Relaxed structures: AgGaSiSe4

In AgGaSiSe4, every Si atom was replaced by Ge or Sn. Each began in the structure of AgGaSiSe4, and the atoms and the lattice relaxed within its symmetry.

AgGaSiSe4 (I-4), relaxed in LDA (GPAW):
{"group": "I-4", "cell": {"a": 5.56, "c": 10.381}, "sites": [["Ag", "2a", 0, 0, 0], ["Ga", "2d", 0, 0.5, 0.75], ["Se", "8g", 0.2098, 0.2469, 0.3641], ["Si", "2b", 0, 0, 0.5]]}

AgGaSiSe4 (I-4), relaxed in r2SCAN+D3(BJ) (GPAW):
{"group": "I-4", "cell": {"a": 5.753, "c": 10.252}, "sites": [["Ag", "2a", 0, 0, 0], ["Ga", "2d", 0, 0.5, 0.75], ["Se", "8g", 0.2143, 0.2336, 0.3653], ["Si", "2b", 0, 0, 0.5]]}

AgGaSiSe4 (I-4), relaxed in WC (SIESTA):
{"group": "I-4", "cell": {"a": 5.721, "c": 10.48}, "sites": [["Ag", "2a", 0, 0, 0], ["Ga", "2d", 0, 0.5, 0.75], ["Se", "8g", 0.2104, 0.2425, 0.3638], ["Si", "2b", 0, 0, 0.5]]}

AgGaGeSe4 (I-4), relaxed in WC (SIESTA):
{"group": "I-4", "cell": {"a": 5.741, "c": 10.693}, "sites": [["Ag", "2a", 0, 0, 0], ["Ga", "2d", 0, 0.5, 0.75], ["Ge", "2b", 0, 0, 0.5], ["Se", "8g", 0.2169, 0.2514, 0.3594]]}

AgGaSnSe4 (I-4), relaxed in r2SCAN (our DFT code):
{"group": "I-4", "cell": {"a": 5.96, "c": 10.837}, "sites": [["Ag", "2a", 0, 0, 0], ["Ga", "2d", 0, 0.5, 0.75], ["Se", "8g", 0.2414, 0.2445, 0.3585], ["Sn", "2b", 0, 0, 0.5]]}

AgGaSnSe4 (I-4), relaxed in PBEsol (our DFT code):
{"group": "I-4", "cell": {"a": 5.808, "c": 10.879}, "sites": [["Ag", "2a", 0, 0, 0], ["Ga", "2d", 0, 0.5, 0.75], ["Se", "8g", 0.2365, 0.2574, 0.356], ["Sn", "2b", 0, 0, 0.5]]}

AgGaSnSe4 (I-4), relaxed in LDA (GPAW):
{"group": "I-4", "cell": {"a": 5.696, "c": 10.835}, "sites": [["Ag", "2a", 0, 0, 0], ["Ga", "2d", 0, 0.5, 0.75], ["Se", "8g", 0.2326, 0.2634, 0.3553], ["Sn", "2b", 0, 0, 0.5]]}

AgGaSnSe4 (I-4), relaxed in r2SCAN+D3(BJ) (GPAW):
{"group": "I-4", "cell": {"a": 5.886, "c": 10.806}, "sites": [["Ag", "2a", 0, 0, 0], ["Ga", "2d", 0, 0.5, 0.75], ["Se", "8g", 0.2374, 0.2492, 0.3571], ["Sn", "2b", 0, 0, 0.5]]}

AgGaSnSe4 (I-4), relaxed in WC (SIESTA):
{"group": "I-4", "cell": {"a": 5.839, "c": 11.042}, "sites": [["Ag", "2a", 0, 0, 0], ["Ga", "2d", 0, 0.5, 0.75], ["Se", "8g", 0.233, 0.2605, 0.3545], ["Sn", "2b", 0, 0, 0.5]]}

AgGaGeSe4 (I-4), held on the lattice of AgGaSiSe4, relaxed in r2SCAN (our DFT code):
{"group": "I-4", "cell": {"a": 5.811, "c": 10.291}, "sites": [["Ag", "2a", 0, 0, 0], ["Ga", "2d", 0, 0.5, 0.75], ["Ge", "2b", 0, 0, 0.5], ["Se", "8g", 0.2217, 0.2391, 0.3615]]}

AgGaGeSe4 (I-4), held on the lattice of AgGaSiSe4, relaxed in PBEsol (our DFT code):
{"group": "I-4", "cell": {"a": 5.657, "c": 10.396}, "sites": [["Ag", "2a", 0, 0, 0], ["Ga", "2d", 0, 0.5, 0.75], ["Ge", "2b", 0, 0, 0.5], ["Se", "8g", 0.2165, 0.2519, 0.3594]]}

AgGaGeSe4 (I-4), held on the lattice of AgGaSiSe4, relaxed in LDA (GPAW):
{"group": "I-4", "cell": {"a": 5.56, "c": 10.38}, "sites": [["Ag", "2a", 0, 0, 0], ["Ga", "2d", 0, 0.5, 0.75], ["Ge", "2b", 0, 0, 0.5], ["Se", "8g", 0.2137, 0.2574, 0.3589]]}

AgGaGeSe4 (I-4), held on the lattice of AgGaSiSe4, relaxed in r2SCAN+D3(BJ) (GPAW):
{"group": "I-4", "cell": {"a": 5.753, "c": 10.252}, "sites": [["Ag", "2a", 0, 0, 0], ["Ga", "2d", 0, 0.5, 0.75], ["Ge", "2b", 0, 0, 0.5], ["Se", "8g", 0.2184, 0.2433, 0.3603]]}

AgGaGeSe4 (I-4), held on the lattice of AgGaSiSe4, relaxed in WC (SIESTA):
{"group": "I-4", "cell": {"a": 5.72, "c": 10.48}, "sites": [["Ag", "2a", 0, 0, 0], ["Ga", "2d", 0, 0.5, 0.75], ["Ge", "2b", 0, 0, 0.5], ["Se", "8g", 0.2147, 0.2542, 0.3578]]}
